Relaxed structures: Ag2CuTaTe4

In Ag2CuTaTe4, a fraction x of the Ag atoms was replaced by Li. Every composition used one cell of 8 atoms with 2 of these sites, and the atoms and the lattice relaxed.

Ag2CuTaTe4 (P-42m), relaxed in PBEsol (VASP):
{"group": "P-42m", "cell": {"a": 6.256, "c": 5.946}, "sites": [["Ag", "2e", 0, 0.5, 0], ["Cu", "1b", 0.5, 0.5, 0.5], ["Ta", "1d", 0.5, 0.5, 0], ["Te", "4n", 0.2572, 0.2572, 0.7313]]}

Ag2CuTaTe4 (P-42m), relaxed in LDA (GPAW):
{"group": "P-42m", "cell": {"a": 6.142, "c": 5.857}, "sites": [["Ag", "2e", 0, 0.5, 0], ["Cu", "1b", 0.5, 0.5, 0.5], ["Ta", "1d", 0.5, 0.5, 0], ["Te", "4n", 0.2545, 0.2545, 0.729]]}

Ag2CuTaTe4 (P-42m), relaxed in MS1 (VASP):
{"group": "P-42m", "cell": {"a": 6.319, "c": 5.984}, "sites": [["Ag", "2e", 0, 0.5, 0], ["Cu", "1b", 0.5, 0.5, 0.5], ["Ta", "1d", 0.5, 0.5, 0], ["Te", "4n", 0.2605, 0.2605, 0.7342]]}

Ag2CuTaTe4 (P-42m), relaxed in HSE06 (VASP):
{"group": "P-42m", "cell": {"a": 6.451, "c": 6.102}, "sites": [["Ag", "2e", 0, 0.5, 0], ["Cu", "1b", 0.5, 0.5, 0.5], ["Ta", "1d", 0.5, 0.5, 0], ["Te", "4n", 0.2659, 0.2659, 0.7406]]}

Ag2CuTaTe4 (P-42m), relaxed in vdW-DF-cx (SIESTA):
{"group": "P-42m", "cell": {"a": 6.254, "c": 5.921}, "sites": [["Ag", "2e", 0, 0.5, 0], ["Cu", "1b", 0.5, 0.5, 0.5], ["Ta", "1d", 0.5, 0.5, 0], ["Te", "4n", 0.2533, 0.2533, 0.7269]]}

LiAgCuTaTe4 (P222), relaxed in LDA (GPAW):
{"group": "P222", "cell": {"a": 5.805, "b": 6.073, "c": 6.378}, "sites": [["Ag", "1d", 0, 0, 0.5], ["Cu", "1h", 0.5, 0.5, 0.5], ["Li", "1c", 0, 0.5, 0], ["Ta", "1g", 0, 0.5, 0.5], ["Te", "4u", 0.266, 0.2594, 0.2564]]}

LiAgCuTaTe4 (P222), relaxed in MS1 (VASP):
{"group": "P222", "cell": {"a": 5.928, "b": 6.257, "c": 6.668}, "sites": [["Ag", "1d", 0, 0, 0.5], ["Cu", "1h", 0.5, 0.5, 0.5], ["Li", "1c", 0, 0.5, 0], ["Ta", "1g", 0, 0.5, 0.5], ["Te", "4u", 0.2615, 0.2648, 0.2661]]}

LiAgCuTaTe4 (P222), relaxed in HSE06 (VASP):
{"group": "P222", "cell": {"a": 6.046, "b": 6.375, "c": 6.689}, "sites": [["Ag", "1d", 0, 0, 0.5], ["Cu", "1h", 0.5, 0.5, 0.5], ["Li", "1c", 0, 0.5, 0], ["Ta", "1g", 0, 0.5, 0.5], ["Te", "4u", 0.2546, 0.2704, 0.2661]]}

LiAgCuTaTe4 (P222), relaxed in vdW-DF-cx (SIESTA):
{"group": "P222", "cell": {"a": 5.87, "b": 6.188, "c": 6.558}, "sites": [["Ag", "1d", 0, 0, 0.5], ["Cu", "1h", 0.5, 0.5, 0.5], ["Li", "1c", 0, 0.5, 0], ["Ta", "1g", 0, 0.5, 0.5], ["Te", "4u", 0.2653, 0.2601, 0.2557]]}

Li2CuTaTe4 (P-42m), relaxed in LDA (GPAW):
{"group": "P-42m", "cell": {"a": 6.344, "c": 5.737}, "sites": [["Cu", "1b", 0.5, 0.5, 0.5], ["Li", "2e", 0, 0.5, 0], ["Ta", "1d", 0.5, 0.5, 0], ["Te", "4n", 0.2616, 0.2616, 0.7392]]}

Li2CuTaTe4 (P-42m), relaxed in r2SCAN (GPAW):
{"group": "P-42m", "cell": {"a": 6.645, "c": 5.918}, "sites": [["Cu", "1b", 0.5, 0.5, 0.5], ["Li", "2e", 0, 0.5, 0], ["Ta", "1d", 0.5, 0.5, 0], ["Te", "4n", 0.2704, 0.2704, 0.7458]]}

Li2CuTaTe4 (P-42m), relaxed in HSE06 (VASP):
{"group": "P-42m", "cell": {"a": 6.64, "c": 5.976}, "sites": [["Cu", "1b", 0.5, 0.5, 0.5], ["Li", "2e", 0, 0.5, 0], ["Ta", "1d", 0.5, 0.5, 0], ["Te", "4n", 0.2708, 0.2708, 0.7501]]}
